Relaxed structures from a DFT study of CH3CH2CH adsorbed on Mo/N-terminated β-Mo2N(001)

They can include metastable forms and reference structures, such as a clean host or a free molecule. Learned potentials proposed many of the starting structures, and made any amorphous part.

A slab (C3H6Mo72N36), relaxed in rev-vdW-DF2 with the first 72 atoms held:
117
Lattice="12.0037 0 0 -3.0009 9.0027 0 0 0 27.5" pbc="T T F"
Mo 1.511 1.5 6
Mo 7.512 1.5 6
Mo -1.49 4.501 6
Mo 4.511 4.501 6
Mo 1.51 7.502 6
Mo 7.512 7.502 6
N 0.01 0 6.094
N 6.012 0 6.094
N 3.011 3.001 6.094
N 9.013 3.001 6.094
N 0.01 6.002 6.094
N 6.012 6.002 6.094
Mo 4.511 1.5 6.189
Mo 10.513 1.5 6.189
Mo 1.511 4.501 6.189
Mo 7.512 4.501 6.189
Mo -1.49 7.502 6.189
Mo 4.511 7.502 6.189
Mo 3.011 0 7.997
Mo 9.013 0 7.997
Mo 0.01 3.001 7.997
Mo 6.012 3.001 7.997
Mo 3.011 6.002 7.997
Mo 9.013 6.002 7.997
N 1.511 1.5 8.091
N 7.512 1.5 8.091
N -1.49 4.501 8.091
N 4.511 4.501 8.091
N 1.51 7.502 8.091
N 7.512 7.502 8.091
Mo 0.01 0 8.185
Mo 6.012 0 8.185
Mo 3.011 3.001 8.185
Mo 9.013 3.001 8.185
Mo 0.01 6.002 8.185
Mo 6.012 6.002 8.185
Mo 4.511 1.5 9.993
Mo 10.513 1.5 9.993
Mo 1.511 4.501 9.993
Mo 7.512 4.501 9.993
Mo -1.49 7.502 9.993
Mo 4.511 7.502 9.993
N 3.011 0 10.088
N 9.013 0 10.088
N 0.01 3.001 10.088
N 6.012 3.001 10.088
N 3.011 6.002 10.088
N 9.013 6.002 10.088
Mo 1.511 1.5 10.182
Mo 7.512 1.5 10.182
Mo -1.49 4.501 10.182
Mo 4.511 4.501 10.182
Mo 1.51 7.502 10.182
Mo 7.512 7.502 10.182
Mo 0.01 0 11.99
Mo 6.012 0 11.99
Mo 3.011 3.001 11.99
Mo 9.013 3.001 11.99
Mo 0.01 6.002 11.99
Mo 6.012 6.002 11.99
N 4.511 1.5 12.084
N 10.513 1.5 12.084
N 1.511 4.501 12.084
N 7.512 4.501 12.084
N -1.49 7.502 12.084
N 4.511 7.502 12.084
Mo 3.011 0 12.178
Mo 9.013 0 12.178
Mo 0.01 3.001 12.178
Mo 6.012 3.001 12.178
Mo 3.011 6.002 12.178
Mo 9.013 6.002 12.178
N 0.001 0.006 14.073
N 6.014 0.001 14.061
N 3.014 2.994 14.062
N 9.003 3.023 14.056
N 0.017 5.996 14.058
N 6.015 6.008 14.057
Mo 1.494 1.485 14.17
Mo 7.497 1.511 14.153
Mo 10.507 1.511 14.25
Mo 7.447 4.445 14.238
Mo -1.494 4.515 14.173
Mo 4.509 4.502 14.159
Mo -1.454 7.529 14.194
Mo 1.508 7.499 14.159
Mo 7.523 7.51 14.168
Mo 4.519 1.504 14.274
Mo 1.496 4.487 14.263
Mo 4.52 7.499 14.265
Mo 9.019 0.011 15.99
Mo 0.001 2.966 15.996
Mo 6.01 3.008 15.986
Mo 8.998 2.968 16.05
Mo 2.993 5.997 15.989
Mo 0.014 8.997 15.963
Mo 3.001 3.037 16.056
Mo 5.992 5.968 16.053
Mo 9.046 6.047 16.076
Mo -0.055 6.067 16.065
Mo -2.837 8.911 16.113
Mo 3.063 8.994 16.059
N 1.545 1.526 16.33
N 7.496 1.513 16.345
N -1.477 4.446 16.305
N 4.504 4.496 16.344
N 1.54 7.511 16.306
N 7.445 7.527 16.286
C -1.864 7.395 17.415
H -0.803 7.492 17.792
H 8.656 5.796 18.005
C 9.354 6.623 18.465
H 8.586 7.255 18.941
H -1.084 5.212 18.995
C -1.806 5.877 19.494
H -1.244 6.596 20.109
H 9.573 5.265 20.162

A slab (C3H6Mo72N36), relaxed in rev-vdW-DF2 with the first 72 atoms held:
117
Lattice="12.0037 0 0 -3.0009 9.0027 0 0 0 27.5" pbc="T T F"
Mo 1.511 1.5 6
Mo 7.512 1.5 6
Mo -1.49 4.501 6
Mo 4.511 4.501 6
Mo 1.51 7.502 6
Mo 7.512 7.502 6
N 0.01 0 6.094
N 6.012 0 6.094
N 3.011 3.001 6.094
N 9.013 3.001 6.094
N 0.01 6.002 6.094
N 6.012 6.002 6.094
Mo 4.511 1.5 6.189
Mo 10.513 1.5 6.189
Mo 1.511 4.501 6.189
Mo 7.512 4.501 6.189
Mo -1.49 7.502 6.189
Mo 4.511 7.502 6.189
Mo 3.011 0 7.997
Mo 9.013 0 7.997
Mo 0.01 3.001 7.997
Mo 6.012 3.001 7.997
Mo 3.011 6.002 7.997
Mo 9.013 6.002 7.997
N 1.511 1.5 8.091
N 7.512 1.5 8.091
N -1.49 4.501 8.091
N 4.511 4.501 8.091
N 1.51 7.502 8.091
N 7.512 7.502 8.091
Mo 0.01 0 8.185
Mo 6.012 0 8.185
Mo 3.011 3.001 8.185
Mo 9.013 3.001 8.185
Mo 0.01 6.002 8.185
Mo 6.012 6.002 8.185
Mo 4.511 1.5 9.993
Mo 10.513 1.5 9.993
Mo 1.511 4.501 9.993
Mo 7.512 4.501 9.993
Mo -1.49 7.502 9.993
Mo 4.511 7.502 9.993
N 3.011 0 10.088
N 9.013 0 10.088
N 0.01 3.001 10.088
N 6.012 3.001 10.088
N 3.011 6.002 10.088
N 9.013 6.002 10.088
Mo 1.511 1.5 10.182
Mo 7.512 1.5 10.182
Mo -1.49 4.501 10.182
Mo 4.511 4.501 10.182
Mo 1.51 7.502 10.182
Mo 7.512 7.502 10.182
Mo 0.01 0 11.99
Mo 6.012 0 11.99
Mo 3.011 3.001 11.99
Mo 9.013 3.001 11.99
Mo 0.01 6.002 11.99
Mo 6.012 6.002 11.99
N 4.511 1.5 12.084
N 10.513 1.5 12.084
N 1.511 4.501 12.084
N 7.512 4.501 12.084
N -1.49 7.502 12.084
N 4.511 7.502 12.084
Mo 3.011 0 12.178
Mo 9.013 0 12.178
Mo 0.01 3.001 12.178
Mo 6.012 3.001 12.178
Mo 3.011 6.002 12.178
Mo 9.013 6.002 12.178
N 0.01 0.005 14.063
N 2.998 3.008 14.071
N 9.009 2.993 14.065
N -0.005 6.021 14.056
N 6.022 5.979 14.058
N 3.022 8.992 14.069
Mo 1.512 1.509 14.174
Mo 4.519 1.507 14.177
Mo 7.511 1.487 14.185
Mo 1.507 4.53 14.246
Mo 4.505 4.488 14.177
Mo 10.498 4.51 14.155
Mo 1.517 7.512 14.167
Mo 4.518 7.476 14.247
Mo 7.523 7.493 14.156
Mo 10.514 1.502 14.271
Mo 7.545 4.522 14.267
Mo -1.529 7.476 14.26
Mo 3.088 0.084 16.043
Mo 5.963 2.944 16.035
Mo 0.019 3.017 15.993
Mo 3.011 5.997 15.997
Mo 9.011 6.002 15.987
Mo 6.002 8.989 15.993
Mo 5.891 0.102 16.073
Mo 3.121 2.887 16.073
Mo 9.044 3.014 16.063
Mo 0.007 5.978 16.051
Mo 6.017 6.032 16.053
Mo 8.988 8.995 16.061
N 1.447 1.515 16.319
N 7.56 1.492 16.325
N -1.497 4.515 16.347
N 4.519 4.537 16.323
N 1.512 7.447 16.317
N 7.518 7.494 16.346
C 4.446 1.443 17.26
H 3.663 0.663 17.801
H 5.887 2.87 18.166
C 5.098 2.102 18.481
H 6.598 0.578 18.906
H 4.378 2.733 19.035
C 5.804 1.133 19.431
H 5.079 0.401 19.819
H 6.258 1.661 20.283

A slab (C3H6Mo72N36), relaxed in rev-vdW-DF2 with the first 72 atoms held:
117
Lattice="12.0037 0 0 -3.0009 9.0027 0 0 0 27.5" pbc="T T F"
Mo 1.511 1.5 6
Mo 7.512 1.5 6
Mo -1.49 4.501 6
Mo 4.511 4.501 6
Mo 1.51 7.502 6
Mo 7.512 7.502 6
N 0.01 0 6.094
N 6.012 0 6.094
N 3.011 3.001 6.094
N 9.013 3.001 6.094
N 0.01 6.002 6.094
N 6.012 6.002 6.094
Mo 4.511 1.5 6.189
Mo 10.513 1.5 6.189
Mo 1.511 4.501 6.189
Mo 7.512 4.501 6.189
Mo -1.49 7.502 6.189
Mo 4.511 7.502 6.189
Mo 3.011 0 7.997
Mo 9.013 0 7.997
Mo 0.01 3.001 7.997
Mo 6.012 3.001 7.997
Mo 3.011 6.002 7.997
Mo 9.013 6.002 7.997
N 1.511 1.5 8.091
N 7.512 1.5 8.091
N -1.49 4.501 8.091
N 4.511 4.501 8.091
N 1.51 7.502 8.091
N 7.512 7.502 8.091
Mo 0.01 0 8.185
Mo 6.012 0 8.185
Mo 3.011 3.001 8.185
Mo 9.013 3.001 8.185
Mo 0.01 6.002 8.185
Mo 6.012 6.002 8.185
Mo 4.511 1.5 9.993
Mo 10.513 1.5 9.993
Mo 1.511 4.501 9.993
Mo 7.512 4.501 9.993
Mo -1.49 7.502 9.993
Mo 4.511 7.502 9.993
N 3.011 0 10.088
N 9.013 0 10.088
N 0.01 3.001 10.088
N 6.012 3.001 10.088
N 3.011 6.002 10.088
N 9.013 6.002 10.088
Mo 1.511 1.5 10.182
Mo 7.512 1.5 10.182
Mo -1.49 4.501 10.182
Mo 4.511 4.501 10.182
Mo 1.51 7.502 10.182
Mo 7.512 7.502 10.182
Mo 0.01 0 11.99
Mo 6.012 0 11.99
Mo 3.011 3.001 11.99
Mo 9.013 3.001 11.99
Mo 0.01 6.002 11.99
Mo 6.012 6.002 11.99
N 4.511 1.5 12.084
N 10.513 1.5 12.084
N 1.511 4.501 12.084
N 7.512 4.501 12.084
N -1.49 7.502 12.084
N 4.511 7.502 12.084
Mo 3.011 0 12.178
Mo 9.013 0 12.178
Mo 0.01 3.001 12.178
Mo 6.012 3.001 12.178
Mo 3.011 6.002 12.178
Mo 9.013 6.002 12.178
N 0.001 0.006 14.056
N 3.03 2.982 14.054
N 9.011 3.012 14.063
N 0.023 5.995 14.08
N 6.012 6 14.058
N 3.016 8.995 14.059
Mo 1.527 1.474 14.161
Mo 7.515 1.503 14.161
Mo 4.576 1.553 14.236
Mo -1.476 4.508 14.175
Mo 1.523 4.49 14.243
Mo 4.536 4.487 14.156
Mo -1.499 7.503 14.206
Mo 1.51 7.487 14.171
Mo 7.51 7.504 14.151
Mo 10.525 1.508 14.263
Mo 7.498 4.489 14.274
Mo 4.511 7.508 14.271
Mo 9.021 0.007 15.99
Mo 0.021 3.031 15.986
Mo 3.013 3.018 16.049
Mo 6.015 2.991 15.992
Mo 3.003 5.983 15.989
Mo 9.052 6.04 15.983
Mo -0.087 8.911 16.047
Mo 6.004 0.015 16.056
Mo 9.017 2.967 16.058
Mo 5.977 6 16.056
Mo -0.122 6.089 16.106
Mo -2.899 8.96 16.074
N 7.505 1.499 16.34
N 1.514 1.556 16.305
N 4.525 4.484 16.341
N 10.488 4.464 16.328
N 1.569 7.476 16.308
N 7.484 7.509 16.279
C -1.154 7.574 17.439
H -2.291 7.488 17.62
H 0.505 7.651 18.84
C -0.598 7.647 18.877
H 2.244 0.802 19.159
H -0.882 6.733 19.433
H -2.19 8.899 19.695
C -1.088 8.877 19.65
H -0.707 8.874 20.682

A slab (C3H6Mo72N36), relaxed in rev-vdW-DF2 with the first 72 atoms held:
117
Lattice="12.0037 0 0 -3.0009 9.0027 0 0 0 27.5" pbc="T T F"
Mo 1.511 1.5 6
Mo 7.512 1.5 6
Mo -1.49 4.501 6
Mo 4.511 4.501 6
Mo 1.51 7.502 6
Mo 7.512 7.502 6
N 0.01 0 6.094
N 6.012 0 6.094
N 3.011 3.001 6.094
N 9.013 3.001 6.094
N 0.01 6.002 6.094
N 6.012 6.002 6.094
Mo 4.511 1.5 6.189
Mo 10.513 1.5 6.189
Mo 1.511 4.501 6.189
Mo 7.512 4.501 6.189
Mo -1.49 7.502 6.189
Mo 4.511 7.502 6.189
Mo 3.011 0 7.997
Mo 9.013 0 7.997
Mo 0.01 3.001 7.997
Mo 6.012 3.001 7.997
Mo 3.011 6.002 7.997
Mo 9.013 6.002 7.997
N 1.511 1.5 8.091
N 7.512 1.5 8.091
N -1.49 4.501 8.091
N 4.511 4.501 8.091
N 1.51 7.502 8.091
N 7.512 7.502 8.091
Mo 0.01 0 8.185
Mo 6.012 0 8.185
Mo 3.011 3.001 8.185
Mo 9.013 3.001 8.185
Mo 0.01 6.002 8.185
Mo 6.012 6.002 8.185
Mo 4.511 1.5 9.993
Mo 10.513 1.5 9.993
Mo 1.511 4.501 9.993
Mo 7.512 4.501 9.993
Mo -1.49 7.502 9.993
Mo 4.511 7.502 9.993
N 3.011 0 10.088
N 9.013 0 10.088
N 0.01 3.001 10.088
N 6.012 3.001 10.088
N 3.011 6.002 10.088
N 9.013 6.002 10.088
Mo 1.511 1.5 10.182
Mo 7.512 1.5 10.182
Mo -1.49 4.501 10.182
Mo 4.511 4.501 10.182
Mo 1.51 7.502 10.182
Mo 7.512 7.502 10.182
Mo 0.01 0 11.99
Mo 6.012 0 11.99
Mo 3.011 3.001 11.99
Mo 9.013 3.001 11.99
Mo 0.01 6.002 11.99
Mo 6.012 6.002 11.99
N 4.511 1.5 12.084
N 10.513 1.5 12.084
N 1.511 4.501 12.084
N 7.512 4.501 12.084
N -1.49 7.502 12.084
N 4.511 7.502 12.084
Mo 3.011 0 12.178
Mo 9.013 0 12.178
Mo 0.01 3.001 12.178
Mo 6.012 3.001 12.178
Mo 3.011 6.002 12.178
Mo 9.013 6.002 12.178
N 0.004 6.012 14.047
N 0.015 0.011 14.072
N 3.017 3.003 14.061
N 9.014 3.001 14.057
Mo 4.509 4.489 14.129
N 6.02 6.003 14.052
N 3.025 8.996 14.057
Mo 1.542 1.512 14.189
Mo 4.521 1.487 14.249
Mo 7.538 1.482 14.154
Mo -1.494 4.493 14.155
Mo 1.493 4.508 14.232
Mo 1.526 7.492 14.162
Mo 4.564 7.545 14.236
Mo 7.52 7.499 14.165
Mo 10.513 1.501 14.272
Mo 7.5 4.498 14.264
Mo -1.48 7.518 14.266
Mo 3.026 0.019 15.995
Mo 0.01 3.02 15.978
Mo 6.027 2.981 15.971
Mo -0.007 6.029 16.039
Mo 9.012 6.003 15.984
Mo 3.006 8.987 16.05
Mo 6.019 8.998 15.989
Mo 8.981 3.008 16.054
Mo 2.899 3.061 16.132
Mo 2.944 5.896 16.069
Mo 6.012 6.039 16.051
Mo 8.996 8.98 16.07
N 4.589 4.471 16.236
N 1.467 1.47 16.334
N 7.526 1.471 16.333
N -1.502 4.505 16.309
N 1.499 7.515 16.325
N 7.514 7.498 16.349
C 2.182 4.609 17.596
H 3.415 2.755 18.014
H 1.129 4.716 17.953
C 2.919 3.694 18.539
H 3.841 4.162 18.923
H 1.193 2.571 19.231
C 2.07 3.087 19.652
H 2.642 2.359 20.247
H 1.713 3.88 20.325

A slab (C3H6Mo72N36), relaxed in rev-vdW-DF2 with the first 72 atoms held:
117
Lattice="12.0037 0 0 -3.0009 9.0027 0 0 0 27.5" pbc="T T F"
Mo 1.511 1.5 6
Mo 7.512 1.5 6
Mo -1.49 4.501 6
Mo 4.511 4.501 6
Mo 1.51 7.502 6
Mo 7.512 7.502 6
N 0.01 0 6.094
N 6.012 0 6.094
N 3.011 3.001 6.094
N 9.013 3.001 6.094
N 0.01 6.002 6.094
N 6.012 6.002 6.094
Mo 4.511 1.5 6.189
Mo 10.513 1.5 6.189
Mo 1.511 4.501 6.189
Mo 7.512 4.501 6.189
Mo -1.49 7.502 6.189
Mo 4.511 7.502 6.189
Mo 3.011 0 7.997
Mo 9.013 0 7.997
Mo 0.01 3.001 7.997
Mo 6.012 3.001 7.997
Mo 3.011 6.002 7.997
Mo 9.013 6.002 7.997
N 1.511 1.5 8.091
N 7.512 1.5 8.091
N -1.49 4.501 8.091
N 4.511 4.501 8.091
N 1.51 7.502 8.091
N 7.512 7.502 8.091
Mo 0.01 0 8.185
Mo 6.012 0 8.185
Mo 3.011 3.001 8.185
Mo 9.013 3.001 8.185
Mo 0.01 6.002 8.185
Mo 6.012 6.002 8.185
Mo 4.511 1.5 9.993
Mo 10.513 1.5 9.993
Mo 1.511 4.501 9.993
Mo 7.512 4.501 9.993
Mo -1.49 7.502 9.993
Mo 4.511 7.502 9.993
N 3.011 0 10.088
N 9.013 0 10.088
N 0.01 3.001 10.088
N 6.012 3.001 10.088
N 3.011 6.002 10.088
N 9.013 6.002 10.088
Mo 1.511 1.5 10.182
Mo 7.512 1.5 10.182
Mo -1.49 4.501 10.182
Mo 4.511 4.501 10.182
Mo 1.51 7.502 10.182
Mo 7.512 7.502 10.182
Mo 0.01 0 11.99
Mo 6.012 0 11.99
Mo 3.011 3.001 11.99
Mo 9.013 3.001 11.99
Mo 0.01 6.002 11.99
Mo 6.012 6.002 11.99
N 4.511 1.5 12.084
N 10.513 1.5 12.084
N 1.511 4.501 12.084
N 7.512 4.501 12.084
N -1.49 7.502 12.084
N 4.511 7.502 12.084
Mo 3.011 0 12.178
Mo 9.013 0 12.178
Mo 0.01 3.001 12.178
Mo 6.012 3.001 12.178
Mo 3.011 6.002 12.178
Mo 9.013 6.002 12.178
N 6.009 0.013 14.062
N 3.01 3 14.057
N 9.025 2.996 14.08
N 0.014 5.995 14.059
N 6.001 6.008 14.056
N -2.973 8.985 14.054
Mo 1.534 1.487 14.156
Mo 7.525 1.508 14.174
Mo 10.525 1.49 14.244
Mo -1.492 4.487 14.173
Mo 4.51 4.503 14.152
Mo 7.502 4.502 14.204
Mo 1.512 7.506 14.161
Mo 7.527 7.477 14.163
Mo -1.426 7.556 14.237
Mo 4.496 1.487 14.273
Mo 1.509 4.507 14.271
Mo 4.523 7.511 14.262
Mo 0.011 0.017 16.05
Mo 9.023 0.029 15.987
Mo 0.002 2.983 15.99
Mo 6.052 3.04 15.984
Mo 8.918 5.913 16.049
Mo 3.02 6.009 15.99
Mo 0.013 8.994 15.992
Mo 2.976 2.999 16.056
Mo 8.877 3.091 16.104
Mo 0.003 6.017 16.057
Mo 6.107 5.957 16.074
Mo 3.014 8.969 16.058
N 1.523 1.484 16.34
N 7.488 1.462 16.326
N -1.434 4.476 16.311
N 4.481 4.509 16.278
N 1.502 7.501 16.341
N 7.516 7.558 16.311
C 7.832 4.585 17.429
H 6.694 4.494 17.611
H 9.48 4.72 18.841
C 8.379 4.638 18.871
H 8.393 2.489 19.269
H 8.015 5.554 19.372
H 6.885 3.304 19.736
C 7.981 3.414 19.705
H 8.346 3.499 20.739
